Relaxed point defects in Ge2Sb2Se5 (P-3m1)

Each is one defect in a periodic cell, named by the atoms that it adds and removes. Nearby atoms may have rearranged, and its site needn't be the most stable one. Unless it was free, the lattice is the bulk crystal's, which may come from another functional.

One Se vacancy (Ge14Sb14Se34, charge +2), relaxed in r2SCAN+rVV10:
62
Lattice="7.9943 6.9233 0 -1.9986 10.3849 0 0 0 16.1741" pbc="T T T"
Se 2.035 3.411 0.029
Se -0.002 6.869 0.016
Se 4.004 6.909 0.012
Se 7.9 6.892 0.045
Se 1.985 10.362 0.035
Se 6.009 10.472 0.028
Ge 6.022 5.899 1.489
Ge 6.085 12.642 1.473
Ge 1.889 12.674 1.491
Ge 1.948 5.794 1.581
Ge 4.01 9.16 1.641
Ge 0.075 9.304 1.628
Ge 0.012 2.305 1.651
Se 0.032 11.519 3.147
Se 0 4.614 3.188
Se 6.006 8.044 3.165
Se 2.02 8.058 3.211
Se 3.803 4.443 3.415
Se 4.191 11.383 3.396
Se 6.006 15.232 3.431
Sb 5.992 10.387 5.038
Sb 2.052 3.481 5.11
Sb 0.011 6.893 5.149
Sb 3.997 6.942 5.13
Sb -1.98 10.309 5.147
Sb 1.994 10.366 5.137
Sb 4.009 13.828 5.211
Se 2.064 5.749 6.677
Se 6.04 5.742 6.7
Se 0.005 9.175 6.695
Se 3.996 9.233 6.655
Se 6.029 12.634 6.681
Se 2.001 12.703 6.704
Se -0.029 4.586 9.486
Se 3.979 4.63 9.502
Se 1.968 8.08 9.488
Se 5.989 8.103 9.474
Se -0.071 11.558 9.481
Se 3.981 11.56 9.493
Se 5.97 14.988 9.499
Sb -0.001 0.047 11.014
Sb 1.992 3.485 11.035
Sb 0.009 6.952 11.019
Sb 3.991 6.95 11.047
Sb 1.979 10.391 11.029
Sb 6.008 10.4 11.01
Sb 3.999 13.859 10.989
Se 0.005 2.292 12.983
Se 2.011 5.777 12.966
Se 5.978 5.793 13.005
Se 0 9.217 12.952
Se 3.959 9.241 12.965
Se 1.968 12.689 12.982
Se 5.987 12.692 13
Ge 2.013 8.146 14.439
Ge 0.064 11.594 14.446
Ge 4.011 4.641 14.519
Ge -0.028 4.669 14.494
Ge 5.994 8.038 14.477
Ge 5.951 14.995 14.543
Ge 4.038 11.609 14.564
Se 4.024 13.833 16.149

One Se vacancy (Ge14Sb14Se34, charge -2), loosely relaxed in r2SCAN+rVV10:
62
Lattice="7.9943 6.9233 0 -1.9986 10.3849 0 0 0 16.1741" pbc="T T T"
Se 3.855 13.763 0.017
Ge 5.982 5.613 1.617
Ge 2.028 5.688 1.626
Ge -0.063 9.01 1.642
Ge 2.14 12.653 1.572
Ge -0.116 2.32 1.683
Ge 3.969 9.17 1.689
Ge 6.003 12.696 1.721
Se 0.042 4.59 3.09
Se 4.106 4.639 3.066
Se 2 8.026 3.125
Se 5.913 8.138 3.083
Se 3.999 11.533 3.057
Se 5.998 14.939 3.114
Se -0.674 11.391 3.957
Sb 6.087 10.163 5.043
Sb 1.842 10.287 5.114
Sb 4.042 6.773 5.24
Sb 4.06 13.803 5.216
Sb 2.045 3.392 5.253
Sb 0.055 6.949 5.283
Sb 0.167 1.519 6.32
Se 4.105 9.193 6.54
Se 5.97 5.656 6.667
Se 2.077 12.572 6.676
Se 6.061 12.669 6.688
Se 2.06 5.833 6.797
Se 0.152 9.129 6.751
Se -0.02 4.604 9.425
Se 6.038 8.117 9.398
Se 3.954 11.533 9.438
Se 0.012 11.572 9.422
Se 5.985 15.064 9.431
Se 3.938 4.612 9.476
Se 2.054 8.117 9.464
Sb 2.001 3.452 11.01
Sb -0.033 6.924 11.037
Sb 3.955 6.915 11.03
Sb 2.057 10.393 10.97
Sb 6.033 10.372 11.004
Sb 5.969 17.277 10.957
Sb 3.984 13.844 11.094
Se 6.048 12.75 12.839
Se -0.043 2.36 12.892
Se 2.024 5.824 12.863
Se 6.031 5.752 12.872
Se -0.033 9.199 12.905
Se 4.001 9.243 12.904
Se 2.049 12.73 12.871
Ge 6.099 15.106 14.416
Ge -0.036 4.444 14.51
Ge 3.902 11.462 14.495
Ge 3.932 4.601 14.558
Ge 6.004 8.049 14.576
Ge 2.046 8.051 14.563
Ge -0.026 11.492 14.624
Se 1.975 3.498 16.03
Se -1.933 10.407 16.037
Se 2.013 10.458 15.986
Se 4.003 6.923 16.06
Se 6.064 10.311 16.072
Se 0.029 7.063 16.152

One Sb vacancy (Ge14Sb13Se35, charge -3), relaxed in r2SCAN+rVV10:
62
Lattice="7.9943 6.9233 0 -1.9986 10.3849 0 0 0 16.1741" pbc="T T T"
Ge -0.01 2.295 1.68
Ge 2.013 5.761 1.669
Ge 5.994 5.772 1.686
Ge -0.004 9.213 1.696
Ge 4.133 9.227 1.729
Ge 1.928 12.579 1.712
Ge 5.942 12.795 1.725
Se 4.02 11.53 3.109
Se 0.018 4.592 3.158
Se 4.029 4.619 3.161
Se 2.002 8.059 3.162
Se 6.051 8.081 3.164
Se 0.018 11.496 3.17
Se 5.98 15.015 3.175
Sb 1.888 3.395 5.155
Sb 4.103 6.823 5.187
Sb 0.025 7.047 5.175
Sb 1.952 10.337 5.169
Sb 6.087 10.345 5.187
Sb 4.006 13.926 5.2
Se 0.007 2.305 6.589
Se 5.99 5.711 6.639
Se 2.046 5.764 6.639
Se 0.059 9.238 6.607
Se 4.076 9.197 6.667
Se 1.972 12.633 6.67
Se 6.023 12.74 6.68
Se 3.951 4.619 9.512
Se -0.014 4.654 9.511
Se 1.988 8.076 9.508
Se 5.974 8.076 9.486
Se -0.036 11.55 9.495
Se 3.972 11.551 9.494
Se 5.972 15.038 9.48
Sb -0.001 0.012 11.059
Sb 1.994 3.481 11.08
Sb 0.002 6.933 11.067
Sb 3.998 6.93 11.064
Sb 1.992 10.398 11.074
Sb 5.988 10.4 11.085
Sb 4 13.857 11.071
Se -0.028 2.329 12.925
Se 1.987 5.778 12.93
Se 5.986 5.754 12.922
Se 4.002 9.247 12.925
Se 0.012 9.26 12.918
Se 2.001 12.701 12.92
Se 5.988 12.693 12.923
Ge 0.006 4.61 14.586
Ge 4.002 4.64 14.582
Ge 1.969 8.078 14.598
Ge 5.992 8.106 14.569
Ge 0.005 11.538 14.588
Ge 3.986 11.547 14.589
Ge 5.973 15.007 14.591
Se 1.996 3.477 16.116
Se 0.022 6.929 16.113
Se 3.991 6.905 16.115
Se 5.993 10.347 16.117
Se -1.984 10.378 16.125
Se 1.972 10.406 16.113
Se 4.038 13.87 16.107

One Ge vacancy (Ge13Sb14Se35, charge -2), relaxed in r2SCAN+rVV10:
62
Lattice="7.9943 6.9233 0 -1.9986 10.3849 0 0 0 16.1741" pbc="T T T"
Ge 1.944 5.714 1.643
Ge 6.035 5.792 1.624
Ge 4.048 9.179 1.628
Ge -0.011 9.256 1.626
Ge 1.984 12.701 1.636
Ge 6.011 12.665 1.626
Se 0.025 4.641 3.196
Se 4.005 4.597 3.176
Se 2.005 8.068 3.186
Se 5.97 8.057 3.202
Se 0.027 11.519 3.204
Se 4.018 11.54 3.167
Se 6.007 15.001 3.167
Sb 0.035 6.818 5.04
Sb 4.079 6.973 5.032
Sb 1.911 10.405 5.009
Sb 1.997 3.487 5.104
Sb -1.959 10.375 5.087
Sb 5.977 10.357 5.092
Sb 3.996 13.829 5.096
Se 0.019 2.292 6.64
Se 6.046 5.752 6.634
Se 4.086 9.201 6.638
Se 0.025 9.276 6.63
Se 2.025 12.704 6.636
Se 6.011 12.663 6.64
Se 1.987 5.728 6.657
Se -0.046 4.639 9.511
Se 3.982 4.631 9.509
Se 1.962 8.104 9.49
Se 5.968 8.059 9.516
Se -0.003 11.579 9.516
Se 3.982 11.57 9.524
Se 5.963 15.01 9.526
Sb 2.016 3.463 11.094
Sb 0.003 6.919 11.075
Sb 4.007 6.937 11.065
Sb 7.962 6.933 11.112
Sb 1.97 10.403 11.078
Sb 6 10.423 11.09
Sb 3.996 13.856 11.094
Se 6.015 5.82 12.942
Se 6 12.665 12.943
Se 0.002 2.321 12.973
Se 1.973 5.786 12.984
Se 3.991 9.23 12.975
Se 0.005 9.261 12.967
Se 1.955 12.713 12.959
Ge 3.881 4.544 14.638
Ge -0.025 4.625 14.569
Ge 2.004 8.1 14.558
Ge 5.975 8.079 14.572
Ge 4.111 11.499 14.648
Ge 0.011 11.55 14.578
Ge 5.966 15.134 14.649
Se 2.036 3.474 16.17
Se 0.004 6.917 16.163
Se 4.013 6.946 16.163
Se 1.989 10.388 16.16
Se 5.98 10.397 16.167
Se 4.008 13.849 16.169
Se 5.997 17.278 16.171

One interstitial Se atom (Ge14Sb14Se36, charge -2), loosely relaxed in r2SCAN+rVV10:
64
Lattice="7.9943 6.9233 0 -1.9986 10.3849 0 0 0 16.1741" pbc="T T T"
Ge 6.162 5.915 1.417
Ge 2.163 12.933 1.445
Ge 2.17 5.873 1.466
Ge 3.983 9.302 1.589
Ge 6.14 12.618 1.627
Ge -0.026 2.309 1.668
Ge -0.037 9.231 1.701
Se 4.305 4.787 2.628
Se 5.96 8.005 3.05
Se 5.972 14.918 3.047
Se -0.025 4.514 3.111
Se 2.002 7.992 3.11
Se 3.977 11.478 3.097
Se -0.148 11.372 3.184
Se 2.832 3.846 4.816
Sb 7.967 6.901 4.888
Sb 5.986 10.401 4.943
Sb -0.122 6.877 5.088
Sb 2.04 10.25 5.112
Sb 3.726 6.593 5.255
Sb 3.47 13.74 5.302
Se 4.002 9.041 6.522
Se -0.108 9.181 6.508
Se 5.983 12.602 6.548
Se -0.224 2.092 6.618
Se 5.821 5.581 6.696
Se 1.74 6.283 7.032
Se 2.347 12.098 7.088
Sb 2.036 3.467 7.259
Se -0.009 4.539 9.5
Se 3.949 4.55 9.482
Se 5.971 8.051 9.481
Se 2.044 8.185 9.547
Se 0.015 11.464 9.507
Se 6.02 14.964 9.451
Se 4.109 11.451 9.561
Sb 0.041 6.986 11.046
Sb -1.965 10.392 11.031
Sb 2.081 3.487 11.123
Sb 4.08 6.979 11.086
Sb 2.105 10.419 11.09
Sb 6.084 10.397 11.111
Sb 4.107 13.854 11.085
Se 0.056 2.199 12.942
Se 1.989 5.718 12.921
Se 6.023 5.736 12.905
Se 4.033 9.138 12.926
Se 0.019 9.183 12.884
Se 2.085 12.738 12.907
Se 6.042 12.68 12.878
Ge 4.047 4.639 14.475
Ge 0.083 4.7 14.525
Ge 6.153 8.146 14.49
Ge 6.165 15.099 14.491
Ge 2.093 8.161 14.57
Ge 4.036 11.546 14.601
Ge 0.09 11.618 14.553
Se -0.019 6.826 16.047
Se 3.984 6.918 16.032
Se -1.786 10.387 15.953
Se 2.061 10.353 16.046
Se 4.007 13.751 16.02
Se 2.026 3.418 16.081
Se 5.985 10.309 16.08

One interstitial Sb atom (Ge14Sb15Se35, charge +3), relaxed in r2SCAN+rVV10:
64
Lattice="7.9943 6.9233 0 -1.9986 10.3849 0 0 0 16.1741" pbc="T T T"
Se 2.028 3.47 0.009
Se -0.02 6.889 0.026
Se 3.987 6.933 0.006
Ge -0.003 2.308 1.59
Ge 1.992 5.745 1.616
Ge 6.004 5.745 1.569
Ge 0.008 9.219 1.574
Ge 3.887 9.179 1.588
Ge 6.079 12.641 1.553
Ge 2.02 12.754 1.553
Se 6 8.064 3.113
Se 0.02 11.527 3.116
Se 6.021 14.98 3.117
Se 0.01 4.612 3.161
Se 4.019 4.589 3.163
Se 2.024 8.07 3.164
Se 4 11.512 3.228
Sb -1.978 10.369 4.67
Sb 2.104 3.477 5.05
Sb 4.014 13.769 5.027
Sb -0.026 6.804 5.084
Sb 3.943 6.97 5.065
Sb 2.042 10.409 5.051
Sb 5.948 10.358 5.051
Se 0.068 2.328 6.528
Se 6.008 5.737 6.516
Se 0.024 9.179 6.547
Se 2.038 5.748 6.621
Se 4.003 9.229 6.631
Se 6.019 12.639 6.623
Se 2.055 12.684 6.624
Sb -1.993 10.383 8.086
Se 3.944 4.622 9.545
Se -0.019 4.668 9.547
Se 1.995 8.078 9.54
Se 3.961 11.556 9.55
Se 5.977 8.125 9.623
Se 5.931 14.976 9.639
Se -0.007 11.57 9.652
Sb 1.982 3.539 11.141
Sb 0.048 6.948 11.117
Sb 3.954 6.898 11.119
Sb 2.052 10.336 11.106
Sb 6.023 10.501 11.084
Sb 3.891 13.828 11.121
Sb 7.972 6.936 11.5
Se 1.999 5.794 12.941
Se 3.974 9.236 13.004
Se 1.981 12.716 13.005
Se 5.989 12.693 13.008
Se -0.024 2.325 13.053
Se 5.98 5.781 13.052
Se -0.002 9.24 13.055
Ge 3.972 4.552 14.615
Ge -0.087 4.666 14.617
Ge 2.105 8.127 14.581
Ge 5.984 8.089 14.594
Ge -0.012 11.559 14.601
Ge 4.002 11.563 14.552
Ge 5.994 14.997 14.579
Se 6.019 10.417 16.143
Se -1.997 10.384 16.171
Se 2.011 10.372 16.164
Se 3.972 13.835 16.158

One interstitial Ge atom (Ge15Sb14Se35, charge +4), loosely relaxed in r2SCAN+rVV10:
64
Lattice="7.9943 6.9233 0 -1.9986 10.3849 0 0 0 16.1741" pbc="T T T"
Se 2.039 3.494 0.028
Se -0.005 6.929 0.036
Se 7.96 6.942 0.024
Se 5.977 10.39 0.018
Se 4.02 13.847 0.024
Se 3.992 6.927 0.051
Se 1.994 10.341 0.056
Ge 2.042 5.762 1.534
Ge 5.972 5.817 1.493
Ge 3.993 9.145 1.507
Ge 0.14 9.242 1.547
Ge 6.003 12.693 1.474
Ge -0.038 2.191 1.617
Ge 1.939 12.758 1.606
Se 0.003 11.548 3.129
Se 3.999 4.583 3.188
Se 1.998 8.061 3.19
Se 6.027 8.063 3.189
Se 0.027 4.62 3.25
Se 4.041 11.515 3.264
Se 5.942 14.924 3.277
Sb 2.072 3.514 4.92
Sb 2.021 10.283 4.94
Sb 0.032 6.746 4.987
Sb 7.922 6.903 4.956
Sb 5.839 10.413 4.985
Sb 4.156 13.903 4.995
Sb 4.009 6.896 5.177
Se 2.043 5.712 6.609
Se 6.062 5.803 6.617
Se 3.971 9.223 6.604
Se 6.033 12.656 6.579
Se 0.075 2.233 6.695
Se 0.018 9.212 6.696
Se 1.97 12.588 6.73
Ge 0.015 11.491 7.495
Se 0.011 4.69 9.531
Se 3.93 4.66 9.54
Se 1.989 8.123 9.523
Se 5.954 8.061 9.522
Se 4.015 11.513 9.533
Se 5.908 14.999 9.523
Se -0.035 11.621 9.811
Sb -0.026 6.994 11.016
Sb 6.035 10.406 11.02
Sb 3.963 13.81 11.044
Sb 3.99 6.958 11.053
Sb 2.007 3.712 11.19
Sb 7.792 6.826 11.169
Sb 2.139 10.309 11.187
Se 1.962 5.795 13.018
Se 5.996 5.781 12.986
Se 0.005 9.257 13.036
Se 3.984 9.271 12.997
Se 5.984 12.713 12.995
Se -0.006 2.313 13.062
Se 1.976 12.718 13.053
Ge -0.044 4.605 14.538
Ge -0.017 11.541 14.472
Ge 4.058 11.621 14.511
Ge 6.005 14.976 14.524
Ge 3.913 4.522 14.582
Ge 6.095 8.073 14.572
Ge 1.979 8.197 14.555

One interstitial Ge atom (Ge15Sb14Se35, charge +2), relaxed in r2SCAN+rVV10:
64
Lattice="7.9943 6.9233 0 -1.9986 10.3849 0 0 0 16.1741" pbc="T T T"
Se 2.011 3.471 0.011
Se -0.007 6.906 0.022
Se 3.991 6.924 0.005
Se -1.996 10.384 -0.002
Ge 0.008 2.306 1.595
Ge 1.995 5.752 1.616
Ge 6 5.752 1.58
Ge 0.008 9.218 1.592
Ge 3.931 9.195 1.594
Ge 2.01 12.725 1.581
Ge 6.045 12.652 1.571
Se 5.984 8.069 3.131
Se 0.027 11.541 3.132
Se 6.023 14.968 3.132
Se 0.008 4.612 3.175
Se 4.017 4.589 3.175
Se 2.02 8.073 3.179
Se 4.004 11.517 3.215
Sb -1.989 10.375 4.771
Sb 4.009 13.785 5.047
Sb 2.076 3.478 5.063
Sb -0.017 6.832 5.083
Sb 3.947 6.954 5.07
Sb 2.038 10.404 5.071
Sb 5.956 10.369 5.063
Se 0.054 2.265 6.544
Se 6.06 5.771 6.538
Se 2.035 5.753 6.644
Se -0.021 9.222 6.565
Se 4.006 9.222 6.646
Se 2.044 12.687 6.642
Se 6.022 12.651 6.636
Ge -1.991 10.38 8.087
Se 3.954 4.617 9.528
Se -0.023 4.655 9.531
Se 1.991 8.085 9.523
Se 3.963 11.553 9.525
Se 6.021 8.081 9.604
Se -0.061 11.537 9.628
Se 5.945 15.043 9.626
Sb 1.984 3.523 11.12
Sb 0.043 6.938 11.107
Sb 3.958 6.905 11.098
Sb 2.05 10.351 11.099
Sb 6.013 10.472 11.085
Sb 3.919 13.827 11.108
Sb 7.985 6.932 11.402
Se -0.026 2.338 13.037
Se 1.994 5.788 12.952
Se 5.97 5.764 13.036
Se 0.016 9.236 13.037
Se 3.979 9.232 12.99
Se 1.981 12.717 12.993
Se 5.989 12.695 12.995
Ge 3.981 4.579 14.591
Ge -0.054 4.654 14.599
Ge 2.06 8.108 14.574
Ge 5.989 8.089 14.578
Ge -0.008 11.552 14.593
Ge 4 11.558 14.551
Ge 5.986 15.001 14.576
Se 6.006 10.4 16.146
Se 2.006 10.381 16.163
Se 3.988 13.834 16.157

Se in place of one Sb atom (Ge14Sb13Se36, charge +1), loosely relaxed in r2SCAN+rVV10:
63
Lattice="7.9943 6.9233 0 -1.9986 10.3849 0 0 0 16.1741" pbc="T T T"
Se 0.013 0.014 0.002
Se 2.001 3.454 0.018
Se -0.003 6.931 0.013
Se 4.016 6.95 0.022
Se 2.037 10.374 0.04
Se 6.004 10.433 0.033
Se 3.97 13.825 0.047
Ge 0.034 2.316 1.627
Ge 1.981 5.735 1.645
Ge 5.977 5.739 1.631
Ge -0.004 9.224 1.611
Ge 3.943 9.201 1.602
Ge 5.998 12.623 1.617
Ge 2.049 12.7 1.606
Se 0.009 4.616 3.195
Se 4.007 4.607 3.204
Se 6.045 8.038 3.24
Se 2.018 8.075 3.206
Se -0.062 11.505 3.248
Se 4.017 11.532 3.203
Se 6.007 15.047 3.239
Se 7.929 6.879 4.924
Sb 2.001 3.419 5.115
Sb -0.015 6.914 5.134
Sb 3.989 6.924 5.099
Sb 6 10.329 5.126
Sb 1.958 10.374 5.106
Sb 4.005 13.813 5.08
Se 6.189 5.839 6.528
Se 0.024 2.143 6.571
Se -0.075 9.274 6.58
Se 2.029 5.768 6.672
Se 4.005 9.22 6.663
Se 2.021 12.703 6.66
Se 6.031 12.664 6.661
Se -0.022 4.61 9.495
Se 4.007 4.656 9.489
Se 1.956 8.125 9.494
Se 5.976 8.09 9.524
Se -0.034 11.56 9.512
Se 3.968 11.56 9.512
Se 5.982 15.014 9.526
Sb 2 3.471 11.044
Sb -0.004 6.933 11.052
Sb 3.997 6.938 11.066
Sb 7.991 6.937 11.078
Sb 2.005 10.399 11.051
Sb 5.997 10.395 11.068
Sb 3.99 13.853 11.066
Se 0.009 2.329 12.985
Se 1.999 5.78 12.999
Se 5.981 5.804 12.993
Se -0.009 9.234 13.004
Se 3.991 9.252 12.986
Se 1.993 12.717 13.001
Se 5.992 12.715 12.988
Ge -0.012 4.639 14.549
Ge 3.98 4.608 14.538
Ge 2.006 8.058 14.541
Ge 6.043 15.021 14.544
Ge 5.975 8.054 14.551
Ge -0.03 11.566 14.552
Ge 3.996 11.554 14.551

Se in place of one Ge atom (Ge13Sb14Se36, charge +2), loosely relaxed in r2SCAN+rVV10:
63
Lattice="7.9943 6.9233 0 -1.9986 10.3849 0 0 0 16.1741" pbc="T T T"
Se -0.011 0.065 0.043
Se 1.992 3.532 0.001
Se 0.05 6.997 0.009
Se 2.047 10.475 0.004
Ge 3.923 9.11 1.547
Se -0.193 1.814 1.581
Ge 1.876 5.627 1.625
Ge 5.887 5.629 1.605
Ge 0.02 9.066 1.659
Ge 2.016 12.533 1.654
Ge 5.937 12.573 1.656
Se 5.924 8.091 3.133
Se 0.018 4.664 3.202
Se 4.048 4.72 3.241
Se 2.003 8.158 3.181
Se 4.052 11.603 3.209
Se 6.07 15.074 3.178
Se 0.199 11.508 3.298
Sb -0.004 6.827 5.026
Sb 2.012 3.417 5.115
Sb -1.971 10.328 5.112
Sb 1.981 10.328 5.135
Sb 3.982 13.776 5.081
Sb 4.058 6.861 5.164
Sb 5.984 10.347 5.258
Se 2.081 5.826 6.642
Se -0.004 9.3 6.644
Se 0.108 2.367 6.699
Se 6.093 5.801 6.67
Se 6.059 12.708 6.664
Se 2.065 12.751 6.673
Se 4.117 9.245 6.792
Se 4.02 11.652 9.445
Se 0.023 4.724 9.501
Se 4.01 4.731 9.484
Se 1.96 8.162 9.506
Se 6 8.173 9.489
Se 0.011 11.604 9.506
Se 5.953 15.08 9.525
Sb 1.951 10.366 11.012
Sb 5.977 10.399 10.972
Sb 3.987 13.854 10.978
Sb 1.967 3.441 11.058
Sb -0.004 6.901 11.094
Sb 3.987 6.904 11.056
Sb 7.956 6.904 11.093
Se 0.062 9.365 12.937
Se 0.049 2.42 12.951
Se 2.008 5.855 12.969
Se 6 5.871 12.96
Se 4.068 9.314 13.001
Se 1.958 12.788 13.016
Se 6.006 12.811 12.991
Ge 0.043 11.561 14.417
Ge 5.861 8.019 14.493
Ge 5.899 14.825 14.53
Ge -0.021 4.51 14.554
Ge 3.887 4.473 14.579
Ge 1.934 7.966 14.565
Ge 3.982 11.372 14.623
Se 4.032 7.036 16.149
Se 5.927 10.492 16.119
Se 4.027 13.927 16.151

Se in place of one Ge atom (Ge13Sb14Se36, charge +1, atomic moments summing to 0.7 μB), loosely relaxed in r2SCAN+rVV10:
63
Lattice="7.9943 6.9233 0 -1.9986 10.3849 0 0 0 16.1741" pbc="T T T"
Se 0.047 7.012 0.009
Se 2.026 10.48 0.001
Ge 3.94 9.112 1.536
Se -0.176 1.799 1.572
Ge 1.88 5.616 1.629
Ge 5.899 5.628 1.607
Ge 5.932 12.569 1.622
Ge 0.027 9.07 1.652
Ge 2.017 12.542 1.688
Se 5.975 8.089 3.104
Se 0.031 4.658 3.193
Se 4.058 4.701 3.231
Se 2.027 8.127 3.187
Se 4.055 11.595 3.203
Se 6.056 15.071 3.199
Se 0.25 11.506 3.386
Sb 0.028 6.826 5.017
Sb 2.051 3.393 5.128
Sb -1.947 10.303 5.128
Sb 1.992 10.325 5.126
Sb 3.994 13.771 5.08
Sb 4.082 6.89 5.204
Sb 6.023 10.332 5.279
Se 2.116 5.855 6.648
Se 0.02 9.262 6.644
Se 6.076 12.69 6.645
Se 0.126 2.371 6.698
Se 6.102 5.776 6.679
Se 2.074 12.738 6.672
Se 4.183 9.214 6.81
Se -0.008 4.741 9.491
Se 3.995 4.728 9.481
Se 1.966 8.172 9.507
Se 6.003 8.172 9.512
Se -0.033 11.606 9.507
Se 4.002 11.644 9.456
Se 5.942 15.088 9.516
Sb 1.943 10.364 11.04
Sb 5.958 10.399 11.002
Sb 3.956 13.858 10.978
Sb 1.949 3.453 11.052
Sb -0.016 6.921 11.078
Sb 3.973 6.91 11.079
Sb 7.956 6.917 11.088
Se 0.052 9.355 12.949
Se 0.032 2.423 12.954
Se 1.997 5.865 12.963
Se 5.976 5.859 12.97
Se 4.032 9.317 12.955
Se 1.923 12.808 12.977
Se 6 12.823 12.983
Ge 3.861 4.486 14.55
Ge 5.861 8.002 14.498
Ge 0.032 11.555 14.454
Ge 5.887 14.838 14.531
Ge -0.052 4.513 14.562
Ge 1.933 7.999 14.556
Ge 3.963 11.436 14.61
Se 4.029 7.035 16.14
Se 5.876 10.538 16.085
Se 4.019 13.917 16.136
Se 1.977 3.526 16.17
Se 7.986 6.952 16.168

Sb in place of one Se atom (Ge14Sb15Se34, charge -1), loosely relaxed in r2SCAN+rVV10:
63
Lattice="7.9943 6.9233 0 -1.9986 10.3849 0 0 0 16.1741" pbc="T T T"
Ge 0.006 2.287 1.629
Ge 1.99 5.721 1.629
Ge 5.959 5.741 1.65
Ge -0.026 9.24 1.621
Ge 4.041 9.224 1.621
Ge 2.022 12.644 1.655
Ge 6.01 12.707 1.653
Se 4.054 4.651 3.125
Se 3.97 11.542 3.128
Se 6.015 14.943 3.125
Se 0.021 4.597 3.164
Se 2.017 8.067 3.182
Se 6.011 8.069 3.17
Se -0.007 11.518 3.175
Sb -0.007 6.915 5.051
Sb 3.999 6.898 5.055
Sb 2.012 10.377 5.06
Sb 3.997 13.831 5.075
Sb 0.001 0.022 5.23
Sb 1.97 3.437 5.24
Sb 6.024 10.343 5.23
Se 2.031 5.786 6.642
Se 0.064 9.191 6.638
Se 3.993 9.21 6.648
Se 6.01 12.711 6.64
Se 5.995 5.722 6.654
Se 2.067 12.671 6.654
Sb 0.02 2.293 7.023
Se 3.973 4.638 9.503
Se -0.013 4.679 9.508
Se 1.977 8.093 9.509
Se 5.929 8.073 9.509
Se 0.016 11.54 9.502
Se 3.979 11.549 9.498
Se 5.979 15.03 9.499
Sb 0 -0.001 11.068
Sb 2.007 3.477 11.072
Sb 3.982 6.919 11.075
Sb 0.004 6.957 11.083
Sb 2.022 10.389 11.072
Sb 5.991 10.398 11.067
Sb 4.001 13.858 11.071
Se -0.007 2.327 12.942
Se 5.996 5.774 12.937
Se -0.009 9.262 12.949
Se 2.002 12.714 12.943
Se 5.987 12.703 12.943
Se 1.982 5.781 12.95
Se 4.011 9.246 12.956
Ge 5.99 8.112 14.549
Ge 0.008 4.61 14.555
Ge 4 4.611 14.557
Ge 1.998 8.075 14.582
Ge -0.019 11.533 14.563
Ge 3.991 11.548 14.559
Ge 5.99 15.003 14.558
Se 1.99 3.475 16.137
Se 0.008 6.923 16.137
Se 4.001 6.94 16.13
Se -1.958 10.395 16.129
Se 1.999 10.398 16.134
Se 5.999 10.359 16.137
Se 3.995 13.851 16.138

Ge in place of one Se atom (Ge15Sb14Se34, charge -2), relaxed in r2SCAN+rVV10:
63
Lattice="7.9943 6.9233 0 -1.9986 10.3849 0 0 0 16.1741" pbc="T T T"
Ge 0 2.281 1.634
Ge 1.975 5.695 1.645
Ge 4.074 9.224 1.642
Ge -0.049 9.257 1.644
Ge 5.935 5.736 1.677
Ge 2.028 12.623 1.688
Ge 6.02 12.72 1.694
Se 4.048 4.637 3.122
Se 3.989 11.546 3.134
Se 6.003 14.956 3.122
Se 0.022 4.614 3.154
Se 2.021 8.067 3.185
Se 6.003 8.069 3.151
Se 0.003 11.51 3.163
Sb -0.009 6.933 5.065
Sb 3.992 6.881 5.075
Sb 2.032 10.373 5.074
Sb 4.002 13.828 5.113
Sb 1.865 3.372 5.341
Sb 6.126 10.279 5.344
Sb 0 0.144 5.355
Se 0.081 9.213 6.65
Se 5.985 5.729 6.69
Se 2.015 5.788 6.652
Se 4.003 9.196 6.665
Se 2.069 12.657 6.669
Se 6.025 12.716 6.664
Ge 0.027 2.298 7.039
Se 3.967 4.637 9.488
Se -0.01 4.655 9.467
Se 1.979 8.094 9.497
Se 5.949 8.086 9.467
Se 3.982 11.547 9.481
Se -0.012 11.559 9.452
Se 5.982 15.036 9.481
Sb 1.995 3.476 11.05
Sb 3.999 6.926 11.047
Sb -1.989 10.386 11.039
Sb 2.002 10.401 11.042
Sb 5.993 10.392 11.045
Sb 0.004 6.935 11.063
Sb 4.001 13.855 11.07
Se -0.009 2.33 12.918
Se 1.977 5.784 12.921
Se 5.998 5.77 12.911
Se -0.007 9.262 12.918
Se 4.009 9.251 12.927
Se 2.011 12.723 12.917
Se 5.986 12.703 12.917
Ge 5.974 8.123 14.541
Ge 0.021 4.614 14.552
Ge 4.012 4.608 14.559
Ge 1.991 8.069 14.59
Ge -0.026 11.516 14.565
Ge 3.975 11.549 14.559
Ge 5.985 14.99 14.559
Se 1.987 3.481 16.122
Se 0.009 6.922 16.116
Se 4 6.95 16.11
Se -1.944 10.401 16.111
Se 1.99 10.4 16.111
Se 5.999 10.35 16.121
Se 3.995 13.859 16.107
